Relaxed crystal structures

LiCN (Pmmn), relaxed in r2SCAN:
{"group": "Pmmn", "origin": 2, "cell": {"a": 3.19, "b": 5.01, "c": 4.463}, "sites": [["Li", "2a", 0.25, 0.25, 0.1976], ["C", "2b", 0.25, 0.75, 0.3892], ["N", "2b", 0.25, 0.75, 0.1275]]}

CsCN (Pmmn), relaxed in r2SCAN:
{"group": "Pmmn", "origin": 2, "cell": {"a": 4.805, "b": 6.843, "c": 5.741}, "sites": [["Cs", "2a", 0.25, 0.25, 0.2288], ["C", "2b", 0.25, 0.75, 0.3482], ["N", "2b", 0.25, 0.75, 0.1444]]}

BeNH (P4/nmm), relaxed in r2SCAN:
{"group": "P4/nmm", "origin": 2, "cell": {"a": 3.069, "c": 4.678}, "sites": [["Be", "2a", 0.75, 0.25, 0], ["N", "2c", 0.25, 0.25, 0.1726], ["H", "2c", 0.25, 0.25, 0.389]]}

BeNH (Pmn21), relaxed in r2SCAN:
{"group": "Pmn2_1", "cell": {"a": 2.9, "b": 4.692, "c": 3.772}, "sites": [["Be", "2a", 0, -0.0736, 0], ["N", "2a", 0, 0.1657, 0.3394], ["H", "2a", 0, 0.3566, 0.2101]]}

PON (Pmmn), relaxed in r2SCAN:
{"group": "Pmmn", "origin": 2, "cell": {"a": 2.728, "b": 2.723, "c": 8.797}, "sites": [["P", "2a", 0.25, 0.25, 0.2471], ["O", "2b", 0.25, 0.75, 0.645], ["N", "2b", 0.25, 0.75, 0.1585]]}

CaNH (Pmmn), relaxed in r2SCAN:
{"group": "Pmmn", "origin": 2, "cell": {"a": 3.971, "b": 5.006, "c": 3.509}, "sites": [["Ca", "2a", 0.25, 0.25, 0.1874], ["H", "2b", 0.25, 0.75, 0.5125], ["N", "2b", 0.25, 0.75, 0.2215]]}
